Relaxed point defects in AlGaSSe (P63mc)

Each is one defect in a periodic cell, named by the atoms that it adds and removes. Nearby atoms may have rearranged, and its site needn't be the most stable one. Unless it was free, the lattice is the bulk crystal's, which may come from another functional.

One Ga vacancy (Al14Ga13S14Se14, charge +1, atomic moments summing to 1.3 μB), relaxed in r2SCAN+rVV10:
55
Lattice="7.3228 6.3417 0 -1.8307 9.5126 0 0 0 15.9359" pbc="T T T"
S 0.139 10.495 1.643
S 1.985 7.327 1.743
S 3.806 10.497 1.733
S 3.747 4.247 1.782
S 5.555 13.65 1.769
S 0.113 4.078 2.033
S 5.702 7.386 2.031
Al 0.114 8.373 2.586
Al 1.957 11.585 2.574
Al 5.587 5.207 2.824
Al 1.928 5.276 2.829
Al 3.75 8.437 2.806
Al 5.546 11.57 2.827
Al 0.31 1.948 2.91
Ga -0.095 8.416 5.074
Ga 1.778 11.764 5.056
Se 1.056 1.513 5.227
Ga 5.453 5.306 5.311
Ga 1.742 5.358 5.312
Ga 3.631 8.502 5.285
Ga 5.398 11.642 5.311
Se -0.077 4.229 6.495
Se 3.57 4.219 6.487
Se 5.451 7.439 6.508
Se 1.724 7.54 6.489
Se 3.457 10.652 6.471
Se 5.512 13.821 6.509
S 0.001 2.105 9.749
S 1.819 5.283 9.748
S 5.484 11.621 9.75
S 5.481 5.279 9.752
S 3.656 8.445 9.75
S -0.008 8.462 9.76
S 1.813 11.618 9.763
Al -0.004 4.219 10.729
Al 3.652 4.223 10.734
Al 1.824 7.396 10.733
Al 5.495 7.395 10.733
Al 3.655 10.562 10.729
Al 5.488 13.738 10.732
Al -0.008 10.568 10.757
Ga 0.003 4.211 13.218
Ga 3.667 4.23 13.225
Ga 1.844 7.382 13.225
Ga 5.505 7.394 13.222
Ga -0.006 10.569 13.24
Ga 3.671 10.561 13.222
Ga 5.486 13.728 13.223
Se 1.819 5.268 14.438
Se 5.489 5.285 14.444
Se -0.004 8.439 14.426
Se 3.665 8.448 14.436
Se 1.833 11.624 14.433
Se 5.493 11.614 14.436
Se -0.01 2.111 14.456

One Ga vacancy (Al14Ga13S14Se14, charge +3), loosely relaxed in r2SCAN+rVV10:
55
Lattice="7.3228 6.3417 0 -1.8307 9.5126 0 0 0 15.9359" pbc="T T T"
Al 0.032 2.105 1.006
S 3.745 4.226 1.713
S 0.076 4.263 1.747
S 1.921 7.369 1.741
S 5.541 13.661 1.715
S 5.527 7.356 1.811
S 0.067 10.535 1.815
S 3.747 10.547 1.785
Al 0.041 8.378 2.585
Al 1.893 11.644 2.609
Al 5.596 5.229 2.688
Al 1.928 5.255 2.683
Al 3.709 8.45 2.737
Al 5.566 11.573 2.758
Se -0.147 2.177 5.055
Ga 0.032 8.07 5.076
Ga 2.166 11.807 5.102
Ga 5.596 5.201 5.2
Ga 1.937 5.263 5.192
Ga 3.638 8.449 5.231
Ga 5.575 11.63 5.288
Se 5.575 7.392 6.408
Se 0.099 4.093 6.462
Se 3.725 4.22 6.515
Se 1.823 7.384 6.518
Se 3.68 10.569 6.502
Se 5.593 13.797 6.554
S -0.001 2.101 9.902
S 1.823 5.273 9.86
S 5.489 5.282 9.857
S 3.666 8.438 9.856
S 0.004 8.454 9.871
S 1.823 11.611 9.857
S 5.497 11.615 9.856
Al 0.002 4.224 10.843
Al 3.662 4.213 10.831
Al 1.836 7.389 10.843
Al 5.489 7.385 10.846
Al 3.663 10.559 10.826
Al 5.495 13.734 10.833
Al 0.009 10.558 10.851
Ga 3.659 4.202 13.32
Ga 0.013 4.341 13.341
Ga 5.39 7.329 13.345
Ga 1.845 7.382 13.342
Ga 0.111 10.493 13.348
Ga 3.683 10.551 13.316
Ga 5.489 13.738 13.321
Se 0 2.099 14.528
Se 1.853 5.274 14.572
Se 5.484 5.255 14.559
Se -0.004 8.419 14.569
Se 3.65 8.46 14.577
Se 1.854 11.615 14.564
Se 5.48 11.622 14.557

One Ga vacancy (Al14Ga13S14Se14, charge -1), loosely relaxed in r2SCAN+rVV10:
55
Lattice="7.3228 6.3417 0 -1.8307 9.5126 0 0 0 15.9359" pbc="T T T"
S 1.867 7.396 1.649
S 3.704 4.247 1.713
S 3.678 10.559 1.697
S 5.527 13.737 1.705
S 0.03 4.064 2.216
S -0.107 10.64 2.181
S 5.678 7.511 2.253
Al 1.879 5.321 2.719
Al 5.529 5.26 2.747
Al 0.049 8.419 2.709
Al 3.639 8.461 2.725
Al 1.879 11.636 2.72
Al 5.482 11.642 2.733
Al -0.021 2.123 4.205
Ga 5.52 5.19 5.214
Ga 1.933 5.37 5.192
Ga 0.029 8.327 5.19
Ga 3.55 8.493 5.192
Ga 1.918 11.677 5.189
Ga 5.402 11.668 5.206
Se 0.031 4.022 5.944
Se -0.174 10.66 5.929
Se 5.66 7.53 5.962
Se 3.683 4.24 6.504
Se 3.643 10.553 6.513
Se 5.527 13.727 6.523
Se 1.844 7.398 6.552
S -0.018 2.111 9.672
S 1.801 5.276 9.708
S 5.473 5.288 9.707
S 3.652 8.447 9.71
S -0.016 8.465 9.71
S 1.806 11.621 9.706
S 5.479 11.621 9.706
Al -0.019 4.209 10.684
Al 3.643 4.226 10.677
Al 1.817 7.396 10.677
Al 5.494 7.402 10.683
Al -0.027 10.579 10.686
Al 3.648 10.566 10.676
Al 5.479 13.741 10.677
Ga -0.018 4.2 13.174
Ga 3.646 4.226 13.169
Ga 1.818 7.395 13.167
Ga 5.502 7.406 13.172
Ga -0.029 10.583 13.177
Ga 3.649 10.569 13.168
Ga 5.483 13.74 13.169
Se -0.02 2.11 14.433
Se 1.801 5.277 14.382
Se 5.474 5.288 14.383
Se 3.649 8.45 14.379
Se -0.017 8.462 14.383
Se 1.809 11.622 14.389
Se 5.477 11.623 14.385

One Ga vacancy (Al14Ga13S14Se14, charge +2, atomic moments summing to 0.7 μB), loosely relaxed in r2SCAN+rVV10:
55
Lattice="7.3228 6.3417 0 -1.8307 9.5126 0 0 0 15.9359" pbc="T T T"
S 0.13 10.527 1.636
S 3.797 10.517 1.739
S 3.753 4.272 1.781
S 1.964 7.372 1.8
S 5.548 13.691 1.803
S 0.106 4.135 1.969
S 5.678 7.408 2.002
Al 0.09 8.435 2.601
Al 1.952 11.613 2.573
Al 0.273 2.013 2.834
Al 5.574 5.245 2.841
Al 1.924 5.285 2.818
Al 3.757 8.463 2.828
Al 5.548 11.588 2.809
Ga -0.11 8.398 5.114
Ga 1.824 11.764 5.057
Se 0.968 1.644 5.186
Ga 1.76 5.323 5.302
Ga 5.469 5.27 5.331
Ga 3.643 8.477 5.312
Ga 5.42 11.582 5.291
Se -0.035 4.073 6.436
Se 3.573 4.196 6.503
Se 1.72 7.502 6.489
Se 3.486 10.633 6.49
Se 5.531 13.767 6.533
Se 5.429 7.378 6.563
S 0.001 2.102 9.768
S 1.819 5.275 9.753
S 5.485 5.275 9.764
S 3.658 8.438 9.754
S -0.004 8.457 9.77
S 1.819 11.615 9.773
S 5.492 11.613 9.752
Al -0.001 4.217 10.732
Al 3.653 4.22 10.732
Al 1.829 7.388 10.727
Al 5.493 7.391 10.734
Al 3.661 10.556 10.722
Al 5.492 13.729 10.725
Al -0.003 10.564 10.753
Ga 0.011 4.215 13.227
Ga 3.668 4.231 13.226
Ga 1.848 7.38 13.226
Ga 5.502 7.391 13.227
Ga -0.003 10.567 13.241
Ga 3.672 10.554 13.223
Ga 5.486 13.726 13.226
Se -0.009 2.11 14.441
Se 1.826 5.273 14.434
Se 5.489 5.282 14.433
Se -0.003 8.438 14.411
Se 3.663 8.445 14.431
Se 1.834 11.623 14.417
Se 5.492 11.612 14.424

One Al vacancy (Al13Ga14S14Se14, charge +1), loosely relaxed in r2SCAN+rVV10:
55
Lattice="7.3228 6.3417 0 -1.8307 9.5126 0 0 0 15.9359" pbc="T T T"
S 3.683 4.205 1.644
S 1.854 7.41 1.708
S 5.565 7.423 1.746
S 3.716 10.588 1.693
S 5.489 13.776 1.671
S 0.017 4.189 1.759
S -0.032 10.62 1.796
Al 1.796 5.234 2.488
Al 5.468 5.371 2.529
Al 3.768 8.422 2.483
Al 0.005 8.543 2.488
Al 1.801 11.586 2.52
Al 5.6 11.637 2.517
Ga 1.922 5.25 4.994
Ga 5.512 5.237 5.02
Ga -0.042 8.428 5.005
Ga 3.681 8.519 5.006
Ga 1.872 11.691 5.024
Ga 5.468 11.664 5.021
Ga 0.015 2.129 5.947
Se 1.858 7.402 6.155
Se 3.694 4.232 6.327
Se 3.688 10.588 6.262
Se 5.509 13.75 6.306
Se 0.033 4.388 6.364
Se 5.391 7.327 6.379
Se 0.146 10.498 6.354
S -0.02 2.104 9.85
S 1.805 5.273 9.866
S 5.472 5.276 9.871
S -0.019 8.448 9.861
S 3.641 8.444 9.866
S 1.807 11.613 9.866
S 5.473 11.613 9.862
Al -0.018 4.215 10.846
Al 3.643 4.216 10.84
Al 1.813 7.388 10.84
Al 5.478 7.391 10.845
Al -0.019 10.559 10.845
Al 3.646 10.56 10.84
Al 5.48 13.728 10.839
Ga -0.022 4.201 13.335
Ga 3.641 4.226 13.325
Ga 1.808 7.393 13.325
Ga 5.492 7.399 13.332
Ga -0.039 10.572 13.333
Ga 3.636 10.562 13.325
Ga 5.477 13.731 13.323
Se 1.799 5.281 14.524
Se 5.467 5.278 14.518
Se 3.635 8.446 14.523
Se -0.028 8.451 14.528
Se 1.797 11.62 14.523
Se 5.46 11.616 14.523
Se -0.03 2.108 14.566

One Al vacancy (Al13Ga14S14Se14, charge -1), loosely relaxed in r2SCAN+rVV10:
55
Lattice="7.3228 6.3417 0 -1.8307 9.5126 0 0 0 15.9359" pbc="T T T"
S 3.674 4.195 1.741
S 1.851 7.398 1.73
S 3.713 10.58 1.748
S 5.498 13.766 1.747
S 0.021 4.206 1.901
S 5.516 7.397 1.864
S 0.002 10.583 1.893
Al 1.805 5.267 2.629
Al 5.471 5.338 2.638
Al 3.724 8.421 2.626
Al 0.03 8.509 2.628
Al 1.821 11.57 2.644
Al 5.575 11.634 2.641
Ga 5.513 5.2 5.138
Ga 1.971 5.338 5.124
Ga -0.001 8.333 5.125
Ga 3.592 8.538 5.122
Ga 1.923 11.679 5.138
Ga 5.421 11.681 5.133
Ga 0.017 2.124 6.004
Se 0.037 4.387 6.418
Se 5.38 7.339 6.433
Se 1.866 7.41 6.449
Se 0.143 10.482 6.417
Se 3.686 4.218 6.469
Se 3.697 10.582 6.463
Se 5.505 13.751 6.471
S -0.022 2.112 9.737
S 1.806 5.281 9.747
S -0.022 8.457 9.747
S 3.643 8.452 9.747
S 1.806 11.621 9.748
S 5.473 11.622 9.747
S 5.467 5.285 9.75
Al -0.017 4.227 10.736
Al 3.641 4.224 10.728
Al 1.813 7.397 10.724
Al 5.474 7.398 10.736
Al -0.018 10.567 10.735
Al 3.644 10.567 10.728
Al 5.474 13.739 10.725
Ga -0.022 4.208 13.223
Ga 3.644 4.226 13.212
Ga 1.813 7.397 13.208
Ga 5.489 7.403 13.223
Ga -0.029 10.576 13.222
Ga 3.642 10.569 13.211
Ga 5.477 13.736 13.208
Se 1.802 5.282 14.416
Se 5.471 5.28 14.417
Se -0.025 8.454 14.417
Se 3.638 8.453 14.418
Se 1.806 11.625 14.422
Se 5.465 11.625 14.421
Se -0.024 2.11 14.457

One Al vacancy (Al13Ga14S14Se14, charge -3), relaxed in r2SCAN+rVV10:
55
Lattice="7.3228 6.3417 0 -1.8307 9.5126 0 0 0 15.9359" pbc="T T T"
S 0.011 4.323 1.737
S 5.399 7.34 1.711
S 0.129 10.523 1.693
S 3.655 4.188 1.886
S 1.834 7.408 1.895
S 3.733 10.582 1.894
S 5.484 13.8 1.894
Al 1.75 5.246 2.757
Al 5.45 5.395 2.768
Al 3.754 8.396 2.758
Al 0.017 8.585 2.764
Al 1.779 11.542 2.763
Al 5.617 11.629 2.761
Ga 0.02 2.033 4.845
Ga 1.787 5.254 5.262
Ga 5.472 5.35 5.271
Ga 3.72 8.413 5.272
Ga 0.016 8.539 5.277
Ga 1.8 11.573 5.27
Ga 5.572 11.621 5.256
Se 0.014 4.183 6.505
Se 3.67 4.208 6.473
Se 1.842 7.392 6.48
Se 3.707 10.573 6.463
Se 5.504 13.76 6.466
Se 5.51 7.403 6.559
Se 0.03 10.579 6.585
S -0.016 2.114 9.724
S 1.82 5.279 9.718
S 5.479 5.28 9.714
S -0.021 8.444 9.722
S 3.638 8.454 9.719
S 1.819 11.626 9.715
S 5.481 11.621 9.715
Al -0.008 4.229 10.69
Al 3.657 4.225 10.688
Al 1.814 7.394 10.69
Al 5.476 7.398 10.68
Al -0.009 10.565 10.678
Al 3.651 10.571 10.686
Al 5.475 13.732 10.691
Ga -0.011 4.229 13.186
Ga 3.65 4.237 13.177
Ga 1.821 7.403 13.179
Ga 5.482 7.405 13.177
Ga -0.013 10.574 13.176
Ga 3.647 10.575 13.173
Ga 5.48 13.745 13.179
Se -0.02 2.115 14.404
Se 1.812 5.291 14.405
Se 5.473 5.288 14.4
Se -0.018 8.459 14.399
Se 3.642 8.463 14.399
Se 1.813 11.634 14.394
Se 5.468 11.631 14.399

One Al vacancy (Al13Ga14S14Se14, charge -2, atomic moments summing to 0.6 μB), relaxed in r2SCAN+rVV10:
55
Lattice="7.3228 6.3417 0 -1.8307 9.5126 0 0 0 15.9359" pbc="T T T"
S 3.664 4.193 1.815
S 1.848 7.402 1.786
S 3.723 10.575 1.817
S 5.491 13.78 1.824
S 0.018 4.25 1.889
S 5.486 7.385 1.882
S 0.045 10.561 1.885
Al 1.795 5.277 2.716
Al 5.46 5.342 2.734
Al 3.714 8.414 2.717
Al 0.035 8.511 2.721
Al 1.826 11.565 2.733
Al 5.578 11.64 2.729
Ga 0.016 2.103 5.116
Ga 5.487 5.248 5.227
Ga 1.888 5.316 5.214
Ga 0.021 8.406 5.223
Ga 3.632 8.47 5.217
Ga 1.881 11.631 5.226
Ga 5.484 11.657 5.22
Se 0.032 4.235 6.395
Se 5.498 7.399 6.41
Se 0.03 10.556 6.413
Se 3.676 4.216 6.506
Se 1.853 7.396 6.518
Se 3.694 10.569 6.497
Se 5.508 13.748 6.503
S -0.02 2.113 9.719
S 1.804 5.281 9.725
S 5.472 5.289 9.725
S -0.019 8.462 9.727
S 3.648 8.452 9.727
S 1.807 11.623 9.725
S 5.477 11.623 9.724
Al -0.017 4.221 10.71
Al 3.644 4.228 10.695
Al 1.815 7.398 10.697
Al 5.482 7.401 10.71
Al -0.02 10.574 10.71
Al 3.647 10.569 10.697
Al 5.477 13.741 10.695
Ga -0.016 4.215 13.203
Ga 3.647 4.229 13.184
Ga 1.816 7.4 13.186
Ga 5.489 7.408 13.203
Ga -0.027 10.579 13.203
Ga 3.645 10.572 13.186
Ga 5.477 13.74 13.184
Se -0.023 2.115 14.444
Se 1.81 5.286 14.405
Se 5.47 5.283 14.403
Se -0.024 8.455 14.404
Se 3.637 8.459 14.406
Se 1.809 11.628 14.407
Se 5.467 11.628 14.407

One Se vacancy (Al14Ga14S14Se13, charge +2), relaxed in r2SCAN+rVV10:
55
Lattice="7.3228 6.3417 0 -1.8307 9.5126 0 0 0 15.9359" pbc="T T T"
S 0.014 4.219 1.802
S 3.679 4.226 1.798
S 1.846 7.398 1.798
S 5.513 7.399 1.798
S 0.011 10.571 1.796
S 3.674 10.564 1.794
S 5.508 13.736 1.799
Al 0.012 2.109 2.799
Al 1.841 5.282 2.787
Al 5.506 5.286 2.788
Al 0.011 8.457 2.786
Al 3.675 8.45 2.787
Al 1.84 11.622 2.786
Al 5.501 11.619 2.787
Ga 0.01 2.114 5.289
Ga 1.837 5.282 5.275
Ga 5.501 5.285 5.277
Ga 0.01 8.455 5.276
Ga 3.669 8.455 5.278
Ga 1.841 11.624 5.277
Ga 5.504 11.625 5.278
Se 0.017 4.227 6.499
Se 3.676 4.227 6.486
Se 1.846 7.395 6.487
Se 5.507 7.399 6.497
Se 0.018 10.568 6.496
Se 3.68 10.57 6.488
Se 5.51 13.741 6.488
S -0.014 2.116 9.72
S 1.84 5.302 9.672
S 5.48 5.264 9.674
S -0.017 8.424 9.698
S 3.615 8.46 9.696
S 1.831 11.636 9.689
S 5.456 11.635 9.682
Al -0.007 4.263 10.543
Al 5.457 7.383 10.542
Al 0.009 10.553 10.554
Al 3.651 4.234 10.655
Al 1.812 7.388 10.686
Al 3.65 10.568 10.659
Al 5.473 13.737 10.666
Ga -0.019 4.595 13.034
Ga 5.175 7.197 13.032
Ga 0.315 10.409 13.045
Ga 3.638 4.235 13.167
Ga 1.804 7.382 13.226
Ga 3.671 10.555 13.169
Ga 5.485 13.754 13.179
Se 3.685 8.437 14.448
Se 1.805 11.651 14.442
Se 1.78 5.222 14.468
Se 5.498 5.305 14.451
Se -0.043 8.511 14.465
Se 5.494 11.576 14.454

One Se vacancy (Al14Ga14S14Se13, charge -2), loosely relaxed in r2SCAN+rVV10:
55
Lattice="7.3228 6.3417 0 -1.8307 9.5126 0 0 0 15.9359" pbc="T T T"
S 0.011 4.206 1.73
S 3.674 4.237 1.718
S 1.846 7.395 1.717
S 5.518 7.41 1.716
S -0.003 10.57 1.729
S 3.66 10.573 1.717
S 5.508 13.725 1.719
Al 0.005 2.1 2.731
Al 1.832 5.276 2.688
Al 5.511 5.283 2.675
Al 0.004 8.44 2.691
Al 3.677 8.453 2.674
Al 1.828 11.63 2.679
Al 5.498 11.607 2.69
Ga 0.005 2.093 5.208
Ga 1.832 5.269 5.173
Ga 5.507 5.268 5.166
Ga 0.003 8.44 5.175
Ga 3.674 8.439 5.166
Ga 1.837 11.614 5.17
Ga 5.496 11.605 5.176
Se 0.013 4.223 6.41
Se 3.68 4.216 6.391
Se 1.848 7.388 6.395
Se 5.496 7.377 6.411
Se 3.671 10.549 6.395
Se 0.025 10.552 6.41
Se 5.508 13.724 6.402
S 0.069 2.183 9.664
S 1.868 5.304 9.74
S 1.88 11.693 9.727
S 5.521 5.357 9.83
S 0.008 8.452 9.767
S 5.452 11.646 9.787
S 3.689 8.459 9.882
Al 0.008 4.267 10.764
Al 3.692 4.272 10.773
Al 1.82 7.383 10.785
Al 5.647 7.492 10.846
Al 0.045 10.619 10.759
Al 3.63 10.597 10.812
Al 5.509 13.758 10.796
Ga -0.279 3.919 13.227
Ga -0.398 10.556 13.236
Ga 3.663 4.265 13.278
Ga 1.786 7.274 13.265
Ga 6.176 7.779 13.251
Ga 3.486 10.519 13.303
Ga 5.456 13.734 13.281
Se 3.746 8.337 14.342
Se 1.641 5.091 14.398
Se 5.515 5.441 14.423
Se 1.611 11.63 14.433
Se 0.002 8.416 14.462
Se 5.379 11.597 14.456

One Se vacancy (Al14Ga14S14Se13, charge +1, atomic moments summing to 0.4 μB), relaxed in r2SCAN+rVV10:
55
Lattice="7.3228 6.3417 0 -1.8307 9.5126 0 0 0 15.9359" pbc="T T T"
S 0.021 4.216 1.789
S 3.682 4.228 1.785
S 1.853 7.393 1.776
S 5.521 7.4 1.788
S 0.013 10.569 1.789
S 3.68 10.564 1.784
S 5.515 13.736 1.788
Al 0.017 2.111 2.785
Al 1.846 5.282 2.767
Al 5.51 5.283 2.766
Al 0.022 8.449 2.766
Al 3.677 8.449 2.765
Al 1.846 11.624 2.764
Al 5.508 11.619 2.766
Ga 0.016 2.104 5.267
Ga 1.849 5.283 5.255
Ga 5.506 5.281 5.254
Ga 0.014 8.452 5.254
Ga 3.675 8.457 5.254
Ga 1.851 11.624 5.253
Ga 5.503 11.621 5.254
Se 0.022 4.227 6.465
Se 3.685 4.223 6.47
Se 1.852 7.398 6.467
Se 5.508 7.393 6.47
Se 0.031 10.565 6.47
Se 3.683 10.568 6.474
Se 5.513 13.735 6.468
S -0.016 2.111 9.591
S 1.811 5.287 9.724
S 5.493 5.276 9.719
S -0.027 8.452 9.738
S 3.626 8.456 9.748
S 1.806 11.649 9.744
S 5.449 11.611 9.723
Al -0.025 4.189 10.59
Al 5.511 7.414 10.588
Al -0.051 10.594 10.608
Al 3.655 4.258 10.705
Al 1.801 7.391 10.714
Al 3.625 10.571 10.721
Al 5.48 13.718 10.708
Ga -0.038 4.165 13.105
Ga 5.547 7.429 13.103
Ga -0.055 10.623 13.137
Ga 3.665 4.301 13.194
Ga 1.788 7.388 13.208
Ga 3.608 10.547 13.213
Ga 5.512 13.705 13.2
Se 1.729 5.213 14.408
Se 5.547 5.353 14.407
Se 3.712 8.394 14.405
Se -0.04 8.532 14.424
Se 5.503 11.537 14.421
Se 1.751 11.684 14.409

One Se vacancy (Al14Ga14S14Se13, charge -1, atomic moments summing to 0.5 μB), relaxed in r2SCAN+rVV10:
55
Lattice="7.3228 6.3417 0 -1.8307 9.5126 0 0 0 15.9359" pbc="T T T"
S 0.01 4.205 1.73
S 3.679 4.221 1.72
S 1.843 7.386 1.715
S 5.519 7.401 1.728
S 0.001 10.566 1.724
S 3.668 10.559 1.716
S 5.509 13.728 1.724
Al 0.011 2.104 2.728
Al 1.841 5.273 2.69
Al 5.506 5.279 2.689
Al 0.012 8.446 2.692
Al 3.669 8.445 2.686
Al 1.837 11.617 2.688
Al 5.496 11.612 2.692
Ga 0.006 2.101 5.209
Ga 1.839 5.278 5.179
Ga 5.501 5.277 5.18
Ga 0.011 8.443 5.181
Ga 3.673 8.445 5.177
Ga 1.845 11.618 5.18
Ga 5.496 11.614 5.182
Se 0.016 4.226 6.405
Se 3.677 4.221 6.398
Se 1.852 7.391 6.401
Se 5.499 7.383 6.414
Se 0.026 10.556 6.403
Se 3.678 10.555 6.404
Se 5.507 13.731 6.4
S 0.037 2.154 9.633
S 1.839 5.293 9.752
S 5.514 5.328 9.816
S -0.007 8.46 9.788
S 5.453 11.627 9.788
S 1.84 11.67 9.771
S 3.678 8.449 9.864
Al -0.006 4.221 10.74
Al 3.676 4.271 10.772
Al 1.814 7.382 10.777
Al 5.616 7.465 10.804
Al -0.015 10.617 10.752
Al 3.626 10.583 10.804
Al 5.499 13.737 10.79
Ga -0.206 3.908 13.222
Ga 3.672 4.306 13.27
Ga 1.793 7.299 13.255
Ga 6.054 7.737 13.252
Ga 3.517 10.532 13.292
Ga -0.364 10.647 13.255
Ga 5.49 13.716 13.276
Se 1.656 5.117 14.412
Se 5.552 5.444 14.411
Se 3.747 8.351 14.357
Se 0.005 8.466 14.439
Se 1.659 11.669 14.43
Se 5.418 11.572 14.45

One S vacancy (Al14Ga14S13Se14, charge -2), loosely relaxed in r2SCAN+rVV10:
55
Lattice="7.3228 6.3417 0 -1.8307 9.5126 0 0 0 15.9359" pbc="T T T"
S 0.015 4.244 1.771
S 3.682 4.234 1.763
S 1.847 7.408 1.768
S 5.502 7.403 1.759
S 0.021 10.57 1.77
S 3.679 10.57 1.763
S 5.505 13.75 1.776
Al 0.008 2.118 2.718
Al 1.851 5.289 2.739
Al 5.499 5.292 2.747
Al 0.014 8.458 2.745
Al 3.672 8.458 2.746
Al 1.849 11.63 2.738
Al 5.497 11.632 2.741
Ga 0.005 2.106 5.207
Ga 1.845 5.276 5.231
Ga 5.497 5.28 5.239
Ga 0.012 8.446 5.234
Ga 3.671 8.445 5.237
Ga 1.84 11.621 5.23
Ga 5.494 11.619 5.232
Se 0.014 4.212 6.443
Se 0.006 10.568 6.444
Se 5.508 13.734 6.449
Se 3.676 4.219 6.458
Se 1.848 7.389 6.455
Se 5.519 7.399 6.456
Se 3.674 10.56 6.454
S 1.69 5.129 9.801
S 5.425 5.357 9.806
S 0.032 8.316 9.755
S 3.73 8.38 9.84
S 1.631 11.567 9.772
S 5.34 11.687 9.757
Al 6.143 7.768 10.649
Al -0.306 4.02 10.731
Al 3.613 4.187 10.682
Al 1.856 7.266 10.691
Al -0.361 10.435 10.687
Al 3.537 10.521 10.66
Al 5.412 13.796 10.691
Ga 5.654 7.498 13.095
Ga 3.668 4.24 13.19
Ga 0.003 4.308 13.216
Ga 1.848 7.377 13.175
Ga 0.021 10.611 13.189
Ga 3.65 10.603 13.158
Ga 5.505 13.758 13.178
Se 3.708 8.462 14.33
Se 5.503 5.364 14.36
Se 0.02 8.455 14.419
Se 0.055 2.177 14.51
Se 1.863 5.314 14.48
Se 1.861 11.65 14.462
Se 5.448 11.661 14.453

One interstitial Ga atom (Al14Ga15S14Se14, charge +3), relaxed in r2SCAN+rVV10:
57
Lattice="7.3228 6.3417 0 -1.8307 9.5126 0 0 0 15.9359" pbc="T T T"
S 0.024 4.222 1.73
S 3.682 4.293 1.667
S 1.847 7.388 1.741
S 5.509 7.387 1.737
S -0.045 10.531 1.676
S 3.74 10.519 1.669
S 5.512 13.728 1.741
Al 1.85 11.621 2.353
Al 0.001 2.115 2.672
Al 1.839 5.272 2.68
Al 5.515 5.279 2.674
Al 0.019 8.443 2.676
Al 3.676 8.433 2.676
Al 5.512 11.616 2.674
Ga 1.853 11.627 4.803
Ga -0.115 2.201 5.183
Ga 1.713 5.275 5.198
Ga 5.637 5.331 5.188
Ga 0.075 8.336 5.19
Ga 3.655 8.3 5.189
Ga 5.563 11.72 5.194
Se 3.689 4.151 6.295
Se 0.081 10.614 6.265
Se 3.615 10.587 6.285
Se -0.037 4.224 6.502
Se 1.861 7.345 6.5
Se 5.509 7.387 6.49
Se 5.546 13.768 6.493
Ga 1.838 11.616 7.68
S -0.001 2.11 9.752
S 1.823 5.294 9.762
S 5.463 5.275 9.754
S -0.03 8.462 9.758
S 3.642 8.471 9.753
S 5.477 11.615 9.759
S 1.817 11.625 9.974
Al 5.481 7.4 10.735
Al 0.002 4.227 10.763
Al 1.809 7.418 10.763
Al 5.469 13.727 10.764
Al 3.645 4.387 10.855
Al -0.145 10.491 10.852
Al 3.786 10.493 10.855
Ga 5.481 7.398 13.236
Ga -0.01 4.226 13.251
Ga 3.654 4.248 13.334
Ga 1.817 7.404 13.25
Ga -0.033 10.567 13.331
Ga 3.664 10.556 13.333
Ga 5.477 13.733 13.252
Se -0.045 2.125 14.476
Se 1.796 5.295 14.473
Se 5.497 5.299 14.476
Se -0.022 8.44 14.472
Se 3.645 8.427 14.473
Se 1.811 11.627 14.484
Se 5.489 11.631 14.478

One interstitial Ga atom (Al14Ga15S14Se14, charge -1), relaxed in r2SCAN+rVV10:
57
Lattice="7.3228 6.3417 0 -1.8307 9.5126 0 0 0 15.9359" pbc="T T T"
S 3.656 4.146 1.697
S 5.555 7.449 1.695
S 5.601 13.631 1.723
S 0.114 4.177 1.783
S 1.821 7.369 1.802
S 0.111 10.533 1.79
S 3.753 10.5 1.771
Al 5.541 5.263 2.501
Al 5.598 11.52 2.736
Al 1.944 11.581 2.725
Al 0.098 2.019 2.8
Al 1.938 5.294 2.848
Al 3.678 8.316 2.776
Al -0.028 8.468 2.833
Ga 5.036 15.445 4.541
Ga 4.22 5.849 4.575
Ga 3.68 8.592 5.233
Ga 1.919 11.671 5.213
Ga 0.142 2.297 5.255
Ga 1.656 5.171 5.35
Ga 0.249 8.421 5.315
Ga 5.528 11.663 5.254
Se 5.559 7.338 6.282
Se 3.683 4.264 6.404
Se 5.56 13.833 6.37
Se 0.113 10.618 6.458
Se 3.714 10.649 6.536
Se 2.006 7.366 6.564
Se -0.122 4.261 6.723
S -0.007 2.111 9.722
S 1.837 5.289 9.728
S 5.491 5.295 9.718
S -0.003 8.462 9.714
S 3.673 8.466 9.724
S 1.83 11.639 9.721
S 5.486 11.65 9.739
Al 0.002 4.233 10.688
Al 3.671 4.237 10.703
Al 1.837 7.41 10.685
Al 5.496 7.401 10.709
Al 0.004 10.574 10.689
Al 3.662 10.582 10.698
Al 5.492 13.762 10.707
Ga 0.009 4.232 13.176
Ga 3.668 4.233 13.19
Ga 1.836 7.406 13.174
Ga 5.498 7.407 13.198
Ga 0.006 10.574 13.176
Ga 3.665 10.575 13.182
Ga 5.501 13.751 13.194
Se 0.005 2.121 14.401
Se 1.828 5.294 14.394
Se 5.491 5.29 14.413
Se 0.005 8.466 14.401
Se 3.654 8.463 14.401
Se 1.828 11.628 14.399
Se 5.493 11.628 14.393
